Relaxed structures from a DFT study of Sb substituting for Si at the (110) twin boundary in MnP-type NiSi

They can include metastable forms and reference structures, such as a clean host or a free molecule. Learned potentials proposed many of the starting structures, and made any amorphous part.

A periodic cell (Ni72SbSi71), relaxed in r2SCAN with the first 24 atoms held:
144
Lattice="5.5689 6.1081 0 -5.5689 6.1081 0 0 0 25.0817" pbc="T T T"
Ni -0.311 5.533 0.007
Ni -0.311 11.641 0.007
Si -0.963 3.313 0.412
Si -0.963 9.421 0.412
Si -1.763 7.01 0.972
Si 3.806 7.011 0.972
Ni 0.387 1.621 1.335
Ni -2.457 4.832 1.305
Ni 3.112 4.832 1.305
Ni 0.387 7.729 1.335
Si -4.619 5.471 1.932
Si 0.95 5.47 1.932
Si -1.834 2.417 23.15
Si -1.834 8.524 23.15
Ni -2.398 4.675 23.747
Ni 3.171 4.675 23.747
Ni 0.327 1.778 23.777
Ni 0.327 7.886 23.777
Si 1.022 3.957 24.109
Si 1.022 10.065 24.109
Si -3.747 6.367 24.67
Si 1.822 6.367 24.67
Ni -3.096 8.587 25.075
Ni 2.473 8.587 25.075
Si 1.886 3.086 2.231
Si 1.889 9.192 2.232
Ni -0.351 3.764 2.724
Ni -0.346 9.871 2.725
Ni -3.116 6.907 2.856
Ni 2.455 6.904 2.861
Si -0.906 1.541 3.267
Si -0.909 7.648 3.264
Si -1.856 5.173 3.62
Si 3.727 5.175 3.615
Ni 0.344 5.933 4.149
Ni -2.443 2.95 4.187
Ni -5.224 5.93 4.156
Ni -2.443 9.059 4.185
Si 0.94 3.674 4.633
Si 0.943 9.782 4.638
Si -3.719 7.356 5.076
Si 1.854 7.358 5.081
Ni -0.347 1.982 5.521
Ni 2.45 5.102 5.537
Ni -0.343 8.088 5.516
Ni -3.13 5.099 5.565
Si -0.944 5.81 6.03
Si 4.648 5.821 6.066
Si -1.879 3.374 6.449
Si -1.863 9.492 6.439
Ni 0.324 4.09 6.927
Ni 0.343 10.21 6.937
Ni -2.453 7.221 6.983
Ni 3.127 7.216 6.999
Si 0.925 1.837 7.426
Si 0.927 7.949 7.424
Si 1.872 5.485 7.8
Si -3.716 5.514 7.879
Ni -0.394 6.238 8.233
Ni 5.237 6.242 8.337
Ni 2.436 3.257 8.35
Ni 2.434 9.36 8.377
Si -0.954 3.976 8.867
Si -0.943 10.136 8.852
Si -1.897 7.646 9.257
Si 3.703 7.64 9.273
Ni 0.299 8.479 9.631
Ni 0.338 2.263 9.657
Ni -2.426 5.405 9.799
Ni 3.174 5.389 9.787
Si -4.669 6.09 10.31
Sb 0.833 6.117 10.349
Si 1.904 3.59 10.604
Si 1.849 9.826 10.629
Ni -3.132 7.503 11.237
Ni -0.347 4.205 11.29
Ni 2.49 7.617 11.273
Ni -0.316 10.453 11.253
Si -0.972 2.107 11.584
Si -1.006 8.29 11.593
Si -1.79 5.824 12.175
Si 3.769 5.851 12.16
Ni 0.336 0.567 12.582
Ni -2.462 3.63 12.571
Ni 3.089 3.646 12.554
Ni 0.298 6.762 12.723
Si 0.957 2.819 12.991
Si 0.976 8.961 12.988
Si -3.785 5.218 13.554
Si 1.785 5.236 13.579
Ni -0.376 4.524 13.919
Ni -3.13 7.41 13.896
Ni 2.473 7.419 13.9
Ni -0.384 10.629 13.91
Si 4.629 6.775 14.501
Si -0.996 6.771 14.552
Si -1.873 3.053 14.816
Si -1.897 9.167 14.803
Ni 0.353 2.377 15.31
Ni 0.342 8.473 15.293
Ni 3.125 5.346 15.45
Ni -2.466 5.33 15.459
Si 0.899 10.697 15.848
Si 0.912 4.6 15.857
Si -3.726 7.07 16.216
Si 1.845 7.07 16.21
Ni 5.223 6.313 16.735
Ni 2.443 3.186 16.771
Ni -0.349 6.311 16.75
Ni 2.44 9.289 16.765
Si -0.943 2.46 17.221
Si -0.943 8.569 17.214
Si -1.857 4.883 17.668
Si 3.717 4.889 17.663
Ni 0.342 4.158 18.104
Ni -2.447 7.147 18.15
Ni 3.123 7.147 18.148
Ni 0.342 10.265 18.101
Si -4.644 6.428 18.638
Si 0.929 6.428 18.643
Si 1.858 2.756 19.027
Si 1.859 8.865 19.025
Ni -0.338 2.039 19.517
Ni -0.337 8.145 19.514
Ni -3.128 5.028 19.57
Ni 2.444 5.027 19.567
Si -0.93 4.296 20.01
Si -0.927 10.403 20.008
Si -1.84 6.725 20.444
Si 3.729 6.725 20.444
Ni -2.44 2.872 20.928
Ni -5.225 6.002 20.897
Ni 0.344 6.002 20.898
Ni -2.438 8.981 20.927
Si 0.935 2.119 21.457
Si 0.933 8.226 21.455
Si -3.693 4.591 21.818
Si 1.878 4.591 21.817
Ni -0.33 3.849 22.226
Ni -0.33 9.957 22.226
Ni -3.133 6.817 22.356
Ni 2.436 6.818 22.356
Si -0.897 6.139 22.851
Si 4.672 6.139 22.851

A periodic cell (Ni72SbSi71), relaxed in r2SCAN with the first 24 atoms held:
144
Lattice="5.5689 6.1081 0 -5.5689 6.1081 0 0 0 25.0817" pbc="T T T"
Ni -0.311 5.533 0.007
Ni -0.311 11.641 0.007
Si -0.963 3.313 0.412
Si -0.963 9.421 0.412
Si -1.763 7.01 0.972
Si 3.806 7.011 0.972
Ni 0.387 1.621 1.335
Ni -2.457 4.832 1.305
Ni 3.112 4.832 1.305
Ni 0.387 7.729 1.335
Si -4.619 5.471 1.932
Si 0.95 5.47 1.932
Si -1.834 2.417 23.15
Si -1.834 8.524 23.15
Ni -2.398 4.675 23.747
Ni 3.171 4.675 23.747
Ni 0.327 1.778 23.777
Ni 0.327 7.886 23.777
Si 1.022 3.957 24.109
Si 1.022 10.065 24.109
Si -3.747 6.367 24.67
Si 1.822 6.367 24.67
Ni -3.096 8.587 25.075
Ni 2.473 8.587 25.075
Si 1.883 3.088 2.227
Si 1.885 9.196 2.231
Ni -0.353 3.77 2.724
Ni -0.351 9.878 2.723
Ni -3.118 6.91 2.854
Ni 2.45 6.911 2.856
Si -0.914 1.547 3.259
Si -0.911 7.654 3.258
Si -1.849 5.184 3.621
Si 3.719 5.184 3.62
Ni -5.228 5.943 4.148
Ni -2.444 2.962 4.184
Ni 0.342 5.942 4.152
Ni -2.443 9.069 4.176
Si 0.943 3.689 4.632
Si 0.946 9.801 4.631
Si -3.722 7.372 5.067
Si 1.848 7.37 5.074
Ni -0.353 2.001 5.504
Ni -0.342 8.101 5.503
Ni -3.127 5.123 5.554
Ni 2.441 5.117 5.554
Si -0.931 5.838 6.054
Si 4.635 5.846 6.052
Si -1.873 3.403 6.438
Si -1.836 9.516 6.405
Ni 0.328 4.123 6.929
Ni 0.34 10.239 6.919
Ni -2.445 7.236 6.975
Ni 3.114 7.246 6.979
Si 0.921 1.861 7.394
Si 0.911 7.981 7.424
Si 1.827 5.559 7.846
Si -3.742 5.559 7.856
Ni 2.462 3.284 8.25
Ni -0.354 6.271 8.325
Ni 5.22 6.284 8.307
Ni 2.404 9.418 8.343
Si -0.989 4.048 8.84
Si -0.935 10.186 8.858
Si -1.888 7.675 9.249
Si 3.65 7.725 9.242
Ni 0.232 2.266 9.597
Ni 3.178 5.569 9.721
Ni 0.307 8.461 9.65
Ni -2.472 5.457 9.769
Si -4.701 6.111 10.287
Si 0.847 6.245 10.29
Sb 1.866 3.733 10.623
Si 1.84 9.84 10.614
Ni -0.454 4.451 11.138
Ni -3.127 7.469 11.247
Ni 2.421 7.59 11.225
Ni -0.338 10.478 11.246
Si -0.971 2.213 11.585
Si -0.988 8.281 11.585
Si -1.822 5.869 12.185
Si 3.75 5.885 12.156
Ni -2.473 3.635 12.543
Ni 0.323 0.573 12.554
Ni 0.328 6.687 12.574
Ni 3.13 3.607 12.687
Si 0.977 8.901 12.991
Si 0.956 2.72 13.166
Si -3.808 5.192 13.536
Si 1.764 5.206 13.562
Ni -0.381 4.47 13.888
Ni -3.077 7.347 13.898
Ni 2.474 7.381 13.873
Ni -0.37 10.599 13.915
Si -0.913 6.726 14.511
Si 4.637 6.75 14.501
Si -1.887 3.021 14.805
Si -1.856 9.114 14.846
Ni 0.365 8.448 15.31
Ni 0.346 2.339 15.378
Ni -2.445 5.307 15.425
Ni 3.126 5.307 15.43
Si 0.915 4.572 15.849
Si 0.914 10.683 15.843
Si -3.701 7.032 16.225
Si 1.867 7.038 16.206
Ni -0.335 6.287 16.739
Ni 5.231 6.288 16.736
Ni 2.45 3.159 16.78
Ni 2.44 9.271 16.764
Si -0.96 2.442 17.247
Si -0.931 8.544 17.229
Si -1.859 4.875 17.654
Si 3.716 4.872 17.657
Ni 0.343 4.139 18.099
Ni 0.345 10.253 18.098
Ni -2.439 7.131 18.161
Ni 3.121 7.126 18.157
Si -4.642 6.414 18.644
Si 0.926 6.413 18.642
Si 1.86 2.741 19.033
Si 1.86 8.853 19.027
Ni -0.336 2.027 19.525
Ni -0.335 8.136 19.521
Ni -3.123 5.016 19.568
Ni 2.446 5.013 19.565
Si -0.926 4.286 20.006
Si -0.925 10.394 20.007
Si -1.838 6.714 20.45
Si 3.729 6.713 20.448
Ni -2.438 2.864 20.928
Ni -5.223 5.993 20.899
Ni 0.346 5.992 20.897
Ni -2.437 8.973 20.93
Si 0.937 2.112 21.461
Si 0.936 8.22 21.458
Si -3.689 4.584 21.817
Si 1.881 4.585 21.817
Ni -0.328 3.845 22.225
Ni -0.328 9.952 22.226
Ni -3.131 6.812 22.36
Ni 2.438 6.813 22.358
Si -0.894 6.135 22.851
Si 4.674 6.136 22.852

A periodic cell (Ni72SbSi71), relaxed in r2SCAN with the first 24 atoms held:
144
Lattice="5.5689 6.1081 0 -5.5689 6.1081 0 0 0 25.0817" pbc="T T T"
Ni -0.311 5.533 0.007
Ni -0.311 11.641 0.007
Si -0.963 3.313 0.412
Si -0.963 9.421 0.412
Si -1.763 7.01 0.972
Si 3.806 7.011 0.972
Ni 0.387 1.621 1.335
Ni -2.457 4.832 1.305
Ni 3.112 4.832 1.305
Ni 0.387 7.729 1.335
Si -4.619 5.471 1.932
Si 0.95 5.47 1.932
Si -1.834 2.417 23.15
Si -1.834 8.524 23.15
Ni -2.398 4.675 23.747
Ni 3.171 4.675 23.747
Ni 0.327 1.778 23.777
Ni 0.327 7.886 23.777
Si 1.022 3.957 24.109
Si 1.022 10.065 24.109
Si -3.747 6.367 24.67
Si 1.822 6.367 24.67
Ni -3.096 8.587 25.075
Ni 2.473 8.587 25.075
Si 1.886 3.087 2.234
Si 1.886 9.194 2.234
Ni -0.35 3.768 2.725
Ni -0.349 9.875 2.729
Ni -3.116 6.909 2.849
Ni 2.452 6.908 2.86
Si -0.915 1.546 3.264
Si -0.907 7.653 3.269
Si -1.849 5.181 3.623
Si 3.718 5.178 3.624
Ni -5.233 5.929 4.147
Ni -2.444 2.961 4.19
Ni 0.35 5.94 4.151
Ni -2.442 9.063 4.191
Si 0.943 3.689 4.64
Si 0.94 9.786 4.645
Si -3.752 7.366 5.04
Si 1.859 7.363 5.084
Ni -0.355 1.994 5.515
Ni -0.337 8.091 5.531
Ni -3.126 5.099 5.563
Ni 2.454 5.112 5.562
Si -0.92 5.816 6.041
Si 4.657 5.826 6.068
Si -1.854 9.51 6.447
Si -1.862 3.397 6.457
Ni 0.338 4.113 6.931
Ni -2.476 7.223 6.874
Ni 3.152 7.239 6.991
Ni 0.338 10.206 6.954
Si 0.909 1.867 7.426
Si 0.952 7.953 7.444
Si -3.714 5.499 7.875
Si 1.896 5.54 7.866
Ni 2.392 3.356 8.327
Ni -0.245 6.172 8.3
Ni 5.25 6.259 8.343
Ni 2.456 9.362 8.378
Si -0.907 3.979 8.9
Si -0.869 10.187 8.921
Sb -1.95 7.599 9.272
Si 3.689 7.634 9.279
Ni 0.339 2.265 9.698
Ni 0.371 8.385 9.705
Ni 3.142 5.408 9.832
Ni -2.469 5.277 9.87
Si -4.693 6.076 10.339
Si 0.915 6.079 10.316
Si 1.819 3.714 10.645
Si 1.808 9.77 10.663
Ni -0.335 4.332 11.247
Ni 2.406 7.536 11.229
Ni -0.348 10.444 11.264
Ni -3.233 7.543 11.363
Si -1.014 2.15 11.586
Si -1.004 8.289 11.707
Si -1.816 5.836 12.176
Si 3.735 5.858 12.168
Ni 0.292 0.561 12.59
Ni -2.47 3.628 12.561
Ni 3.084 3.643 12.575
Ni 0.314 6.678 12.575
Si 0.952 2.788 12.999
Si 0.989 8.9 13.019
Si -3.809 5.206 13.546
Si 1.753 5.202 13.55
Ni -0.394 4.49 13.902
Ni -3.114 7.382 13.908
Ni 2.46 7.372 13.88
Ni -0.385 10.593 13.909
Si -0.944 6.745 14.511
Si 4.617 6.746 14.509
Si -1.889 3.022 14.808
Si -1.886 9.135 14.818
Ni 0.345 2.349 15.309
Ni 0.349 8.458 15.316
Ni -2.458 5.315 15.432
Ni 3.11 5.314 15.433
Si 0.901 4.576 15.843
Si 0.905 10.685 15.845
Si -3.722 7.047 16.211
Si 1.851 7.047 16.209
Ni -0.347 6.294 16.734
Ni 5.221 6.294 16.733
Ni 2.437 3.168 16.767
Ni 2.44 9.276 16.765
Si -0.946 2.445 17.221
Si -0.946 8.553 17.224
Si -1.86 4.876 17.655
Si 3.709 4.875 17.655
Ni 0.339 4.146 18.097
Ni -2.45 7.134 18.148
Ni 3.121 7.134 18.149
Ni 0.34 10.253 18.097
Si -4.647 6.417 18.637
Si 0.923 6.418 18.637
Si 1.857 2.747 19.026
Si 1.858 8.855 19.025
Ni -0.339 2.031 19.516
Ni -0.339 8.139 19.517
Ni -3.128 5.019 19.564
Ni 2.442 5.018 19.564
Si -0.929 4.289 20.005
Si -0.929 10.397 20.006
Si -1.843 6.718 20.443
Si 3.726 6.718 20.443
Ni -2.44 2.868 20.927
Ni -5.226 5.997 20.895
Ni 0.343 5.997 20.895
Ni -2.441 8.976 20.928
Si 0.933 2.115 21.456
Si 0.934 8.223 21.456
Si -3.691 4.588 21.816
Si 1.878 4.588 21.816
Ni -0.33 3.847 22.224
Ni -0.33 9.955 22.225
Ni -3.133 6.815 22.355
Ni 2.436 6.815 22.357
Si -0.896 6.137 22.85
Si 4.672 6.138 22.85

A periodic cell (Ni72SbSi71), relaxed in r2SCAN with the first 24 atoms held:
144
Lattice="5.5689 6.1081 0 -5.5689 6.1081 0 0 0 25.0817" pbc="T T T"
Ni -0.311 5.533 0.007
Ni -0.311 11.641 0.007
Si -0.963 3.313 0.412
Si -0.963 9.421 0.412
Si -1.763 7.01 0.972
Si 3.806 7.011 0.972
Ni 0.387 1.621 1.335
Ni -2.457 4.832 1.305
Ni 3.112 4.832 1.305
Ni 0.387 7.729 1.335
Si -4.619 5.471 1.932
Si 0.95 5.47 1.932
Si -1.834 2.417 23.15
Si -1.834 8.524 23.15
Ni -2.398 4.675 23.747
Ni 3.171 4.675 23.747
Ni 0.327 1.778 23.777
Ni 0.327 7.886 23.777
Si 1.022 3.957 24.109
Si 1.022 10.065 24.109
Si -3.747 6.367 24.67
Si 1.822 6.367 24.67
Ni -3.096 8.587 25.075
Ni 2.473 8.587 25.075
Si 1.887 3.087 2.229
Si 1.887 9.195 2.231
Ni -0.351 3.769 2.723
Ni -0.348 9.875 2.725
Ni -3.116 6.91 2.855
Ni 2.453 6.91 2.857
Si -0.91 1.546 3.262
Si -0.911 7.654 3.262
Si -1.85 5.182 3.622
Si 3.725 5.183 3.616
Ni 0.344 5.942 4.149
Ni -2.44 2.959 4.185
Ni -5.223 5.943 4.151
Ni -2.438 9.068 4.183
Si 0.949 3.684 4.625
Si 0.949 9.798 4.633
Si -3.715 7.368 5.073
Si 1.85 7.369 5.074
Ni -0.34 1.994 5.511
Ni 2.446 5.116 5.544
Ni -0.341 8.109 5.509
Ni -3.124 5.116 5.56
Si -0.934 5.843 6.048
Si 4.644 5.835 6.052
Si -1.857 3.4 6.435
Si -1.854 9.515 6.438
Ni 0.331 4.116 6.905
Ni 0.346 10.235 6.926
Ni 3.13 7.239 6.978
Ni -2.44 7.25 6.979
Si 0.935 1.87 7.42
Si 0.929 7.988 7.422
Si 1.792 5.558 7.793
Si -3.723 5.553 7.855
Ni 2.443 3.296 8.343
Ni -0.357 6.286 8.302
Ni 5.24 6.269 8.313
Ni 2.453 9.409 8.339
Si -0.913 4.061 8.867
Si -0.92 10.164 8.869
Si -1.867 7.708 9.236
Si 3.728 7.712 9.217
Ni 0.351 2.327 9.642
Ni 3.088 5.483 9.615
Ni 0.334 8.445 9.645
Ni -2.41 5.482 9.753
Si -4.641 6.127 10.279
Si 0.891 6.171 10.255
Si 1.853 3.748 10.587
Si 1.908 9.878 10.569
Ni 2.375 7.704 11.109
Ni -0.306 4.441 11.199
Ni -3.146 7.586 11.165
Ni -0.184 10.378 11.256
Si -0.952 2.29 11.526
Si -0.998 8.264 11.56
Sb 3.687 5.845 12.041
Si -1.839 5.89 12.121
Ni -2.455 3.666 12.536
Ni 0.37 0.642 12.564
Ni 3.029 3.519 12.595
Ni 0.314 6.681 12.553
Si 0.93 2.796 13.044
Si 0.986 8.906 12.964
Si -3.802 5.214 13.527
Si 1.682 5.159 13.619
Ni -0.429 4.481 13.924
Ni -3.101 7.381 13.879
Ni 2.426 7.376 13.904
Ni -0.363 10.583 13.923
Si -0.945 6.745 14.486
Si 4.636 6.742 14.538
Si -1.913 3.011 14.798
Si -1.884 9.131 14.818
Ni 0.338 2.338 15.333
Ni 0.347 8.447 15.303
Ni -2.458 5.319 15.426
Ni 3.106 5.305 15.44
Si 0.912 10.685 15.84
Si 0.883 4.558 15.876
Si -3.713 7.043 16.21
Si 1.845 7.04 16.216
Ni -0.352 6.295 16.732
Ni 2.439 3.159 16.773
Ni 5.224 6.293 16.751
Ni 2.432 9.269 16.763
Si -0.96 2.445 17.229
Si -0.942 8.55 17.218
Si -1.867 4.873 17.651
Si 3.707 4.87 17.659
Ni 0.334 4.14 18.108
Ni 0.338 10.252 18.094
Ni -2.446 7.132 18.151
Ni 3.115 7.129 18.156
Si -4.642 6.415 18.644
Si 0.918 6.414 18.639
Si 1.857 2.742 19.031
Si 1.854 8.854 19.025
Ni -0.341 2.025 19.518
Ni -0.341 8.137 19.518
Ni -3.128 5.015 19.567
Ni 2.439 5.015 19.567
Si -0.934 4.286 20.009
Si -0.929 10.394 20.006
Si -1.844 6.716 20.445
Si 3.725 6.713 20.447
Ni -2.443 2.863 20.927
Ni -5.227 5.994 20.898
Ni 0.341 5.993 20.896
Ni -2.441 8.974 20.93
Si 0.932 2.112 21.458
Si 0.931 8.22 21.456
Si -3.691 4.586 21.817
Si 1.877 4.587 21.817
Ni -0.33 3.845 22.225
Ni -0.33 9.953 22.226
Ni -3.133 6.814 22.358
Ni 2.435 6.815 22.358
Si -0.896 6.137 22.851
Si 4.672 6.137 22.852

A periodic cell (Ni72SbSi71), relaxed in r2SCAN with the first 24 atoms held:
144
Lattice="5.5689 6.1081 0 -5.5689 6.1081 0 0 0 25.0817" pbc="T T T"
Ni -0.311 5.533 0.007
Ni -0.311 11.641 0.007
Si -0.963 3.313 0.412
Si -0.963 9.421 0.412
Si -1.763 7.01 0.972
Si 3.806 7.011 0.972
Ni 0.387 1.621 1.335
Ni -2.457 4.832 1.305
Ni 3.112 4.832 1.305
Ni 0.387 7.729 1.335
Si -4.619 5.471 1.932
Si 0.95 5.47 1.932
Si -1.834 2.417 23.15
Si -1.834 8.524 23.15
Ni -2.398 4.675 23.747
Ni 3.171 4.675 23.747
Ni 0.327 1.778 23.777
Ni 0.327 7.886 23.777
Si 1.022 3.957 24.109
Si 1.022 10.065 24.109
Si -3.747 6.367 24.67
Si 1.822 6.367 24.67
Ni -3.096 8.587 25.075
Ni 2.473 8.587 25.075
Si 1.883 3.09 2.232
Si 1.884 9.199 2.231
Ni -0.352 3.774 2.726
Ni -0.351 9.882 2.728
Ni -3.12 6.917 2.853
Ni 2.452 6.916 2.853
Si -0.913 1.555 3.263
Si -0.916 7.662 3.259
Si -1.846 5.195 3.62
Si 3.721 5.192 3.619
Ni -5.227 5.95 4.15
Ni 0.346 5.955 4.146
Ni -2.438 2.975 4.184
Ni -2.444 9.08 4.185
Si 0.944 3.705 4.638
Si 0.951 9.812 4.633
Si -3.732 7.384 5.061
Si 1.853 7.384 5.064
Ni -0.346 2.013 5.515
Ni -0.344 8.126 5.502
Ni -3.122 5.133 5.555
Ni 2.445 5.135 5.551
Si -0.924 5.856 6.046
Si 4.64 5.854 6.053
Si -1.851 3.426 6.439
Si -1.86 9.535 6.439
Ni 0.342 4.151 6.935
Ni -2.443 7.268 6.941
Ni 0.342 10.256 6.928
Ni 3.135 7.266 6.972
Si 0.934 1.9 7.419
Si 0.955 7.997 7.381
Si -3.721 5.581 7.85
Si 1.842 5.579 7.852
Ni -0.335 6.303 8.303
Ni 5.221 6.316 8.31
Ni 2.451 9.447 8.339
Ni 2.431 3.328 8.356
Si -0.968 10.207 8.828
Si -0.946 4.091 8.865
Si -1.897 7.697 9.166
Si 3.686 7.732 9.243
Ni 0.382 8.497 9.526
Ni 0.33 2.38 9.637
Ni -2.424 5.508 9.78
Ni 3.108 5.514 9.767
Si -4.628 6.229 10.226
Si 0.908 6.175 10.272
Si 1.817 3.798 10.615
Si 1.823 9.911 10.598
Ni -0.362 10.752 11.054
Ni -0.348 4.433 11.193
Ni -3.199 7.63 11.168
Ni 2.401 7.64 11.193
Si -0.983 2.23 11.538
Sb -0.886 8.428 11.608
Si -1.876 5.861 12.142
Si 3.69 5.96 12.137
Ni 0.299 0.592 12.539
Ni -2.465 3.664 12.517
Ni 3.029 3.735 12.582
Ni 0.355 6.618 12.61
Si 0.961 2.772 12.99
Si 1.147 8.859 13.196
Si -3.835 5.201 13.513
Si 1.73 5.177 13.593
Ni -0.403 4.449 13.896
Ni -3.119 7.348 13.857
Ni 2.507 7.29 13.913
Ni -0.376 10.54 13.873
Si -0.965 6.701 14.509
Si 4.657 6.69 14.495
Si -1.879 2.984 14.799
Si -1.9 9.093 14.802
Ni 0.355 2.307 15.301
Ni 0.346 8.399 15.345
Ni -2.469 5.263 15.42
Ni 3.122 5.264 15.43
Si 0.902 10.645 15.829
Si 0.889 4.531 15.851
Si -3.709 7.008 16.198
Si 1.858 6.99 16.231
Ni -0.351 6.258 16.738
Ni 5.228 6.256 16.725
Ni 2.438 3.133 16.764
Ni 2.442 9.236 16.762
Si -0.941 2.409 17.213
Si -0.955 8.522 17.232
Si -1.87 4.844 17.651
Si 3.708 4.848 17.655
Ni 0.334 4.119 18.096
Ni 0.339 10.225 18.088
Ni -2.454 7.106 18.152
Ni 3.124 7.109 18.155
Si -4.652 6.392 18.633
Si 0.92 6.391 18.644
Si 1.857 2.725 19.025
Si 1.858 8.832 19.024
Ni -0.339 2.011 19.514
Ni -0.338 8.118 19.517
Ni -3.129 4.998 19.562
Ni 2.443 4.997 19.566
Si -0.93 4.272 20.004
Si -0.924 10.378 20.002
Si -1.846 6.7 20.444
Si 3.726 6.701 20.446
Ni -2.441 2.853 20.927
Ni -5.226 5.983 20.894
Ni 0.342 5.982 20.898
Ni -2.44 8.96 20.926
Si 0.93 2.103 21.455
Si 0.931 8.211 21.457
Si -3.688 4.579 21.815
Si 1.882 4.578 21.816
Ni -0.328 3.84 22.224
Ni -0.328 9.948 22.224
Ni -3.132 6.81 22.358
Ni 2.438 6.809 22.359
Si 4.675 6.134 22.85
Si -0.895 6.134 22.851

A slab (Ni72SbSi71), relaxed in r2SCAN with the first 24 atoms held:
144
Lattice="5.5689 6.1081 0 -5.5689 6.1081 0 0 0 37.12" pbc="T T F"
Si -1.821 2.359 17.306
Si -1.821 8.467 17.306
Ni 0.339 1.717 17.931
Ni -2.386 4.613 17.909
Ni 3.183 4.613 17.909
Ni 0.339 7.825 17.931
Si 1.032 3.9 18.268
Si 1.032 10.008 18.268
Si -3.737 6.305 18.835
Si 1.832 6.305 18.835
Ni -0.304 5.476 19.248
Ni -3.089 8.527 19.225
Ni 2.48 8.527 19.225
Ni -0.304 11.584 19.248
Si -0.96 3.261 19.644
Si -0.96 9.369 19.644
Si -1.754 6.962 20.218
Si 3.815 6.962 20.218
Ni -2.452 4.786 20.535
Ni 3.117 4.786 20.535
Ni 0.395 1.574 20.56
Ni 0.395 7.682 20.56
Si -4.607 5.432 21.175
Si 0.962 5.431 21.175
Si -1.677 5.712 6.49
Si 3.891 5.713 6.491
Ni 0.268 0.663 6.887
Ni -2.465 3.624 6.942
Ni 3.103 3.625 6.942
Ni 0.268 6.771 6.887
Si 0.973 2.78 7.088
Si 0.973 8.888 7.088
Si -3.853 5.216 7.542
Si 1.715 5.216 7.542
Ni -3.096 7.353 8.019
Ni 2.473 7.353 8.019
Ni -0.346 4.446 8.071
Ni -0.346 10.554 8.07
Si -0.965 6.737 8.691
Si 4.604 6.737 8.691
Si -1.859 2.966 8.977
Si -1.859 9.074 8.977
Ni 0.362 2.298 9.463
Ni -2.451 5.241 9.475
Ni 3.118 5.241 9.475
Ni 0.362 8.406 9.463
Si 0.936 4.533 9.973
Si 0.936 10.641 9.972
Si -3.68 6.991 10.335
Si 1.889 6.991 10.335
Ni 2.451 3.127 10.917
Ni -0.331 6.238 10.871
Ni 5.238 6.239 10.872
Ni 2.451 9.235 10.917
Si -0.925 2.392 11.378
Si -0.925 8.5 11.378
Si -1.857 4.842 11.763
Si 3.712 4.842 11.762
Ni 0.349 10.21 12.25
Ni 0.349 4.102 12.25
Ni -2.437 7.092 12.315
Ni 3.132 7.093 12.315
Si -4.626 6.368 12.77
Si 0.943 6.368 12.769
Si 1.857 2.695 13.176
Si 1.857 8.804 13.176
Ni -0.328 1.972 13.664
Ni -3.115 4.957 13.698
Ni 2.454 4.956 13.697
Ni -0.328 8.081 13.664
Si -0.922 4.231 14.15
Si -0.922 10.339 14.15
Si -1.834 6.656 14.596
Si 3.734 6.656 14.596
Ni -5.215 5.935 15.037
Ni 0.354 5.935 15.036
Ni -2.43 2.81 15.074
Ni -2.43 8.918 15.074
Si 0.942 2.055 15.607
Si 0.942 8.163 15.608
Si -3.677 4.532 15.966
Si 1.892 4.532 15.966
Ni -0.319 3.79 16.379
Ni -0.319 9.898 16.379
Ni -3.121 6.759 16.512
Ni 2.448 6.759 16.513
Si -0.886 6.076 16.999
Si 4.683 6.076 17
Si 1.894 3.036 21.462
Si 1.899 9.143 21.47
Ni -0.345 3.725 21.954
Ni -0.34 9.832 21.954
Ni -3.107 6.861 22.109
Ni 2.464 6.861 22.117
Si -0.892 1.496 22.51
Si -0.89 7.602 22.506
Si -1.839 5.132 22.863
Si 3.733 5.13 22.863
Ni -2.435 2.904 23.437
Ni -5.219 5.882 23.415
Ni 0.356 5.888 23.407
Ni -2.434 9.012 23.418
Si 0.953 3.626 23.854
Si 0.96 9.736 23.861
Si -3.72 7.322 24.336
Si 1.862 7.315 24.356
Ni -0.337 1.94 24.76
Ni -3.113 5.067 24.79
Ni 2.455 5.062 24.785
Ni -0.325 8.046 24.756
Si -0.938 5.801 25.311
Si 4.643 5.814 25.342
Si -1.87 3.341 25.702
Si -1.845 9.456 25.654
Ni 0.335 4.075 26.102
Ni 0.365 10.207 26.108
Ni -2.436 7.207 26.218
Ni 3.135 7.202 26.267
Si 0.92 1.819 26.714
Si 0.901 7.953 26.732
Si 1.791 5.51 27.038
Si -3.685 5.484 27.108
Ni 2.436 3.271 27.547
Ni -0.353 6.217 27.596
Ni 5.288 6.194 27.631
Ni 2.449 9.348 27.632
Si -0.931 3.983 28.019
Si -0.983 10.076 27.974
Si -1.858 7.642 28.521
Si 3.834 7.667 28.558
Ni 3.128 5.512 28.802
Ni 0.388 2.358 28.9
Ni 0.253 8.434 28.927
Ni -2.409 5.399 28.989
Si -4.487 6.308 29.533
Si 1.061 6.273 29.461
Si 1.96 3.88 29.875
Si 1.627 10.023 29.868
Ni -0.16 4.59 30.041
Ni -0.41 10.878 29.96
Ni 2.329 7.92 30.122
Ni -3.15 7.859 30.246
Si -1.658 3.196 30.611
Sb -1.169 8.914 31.242
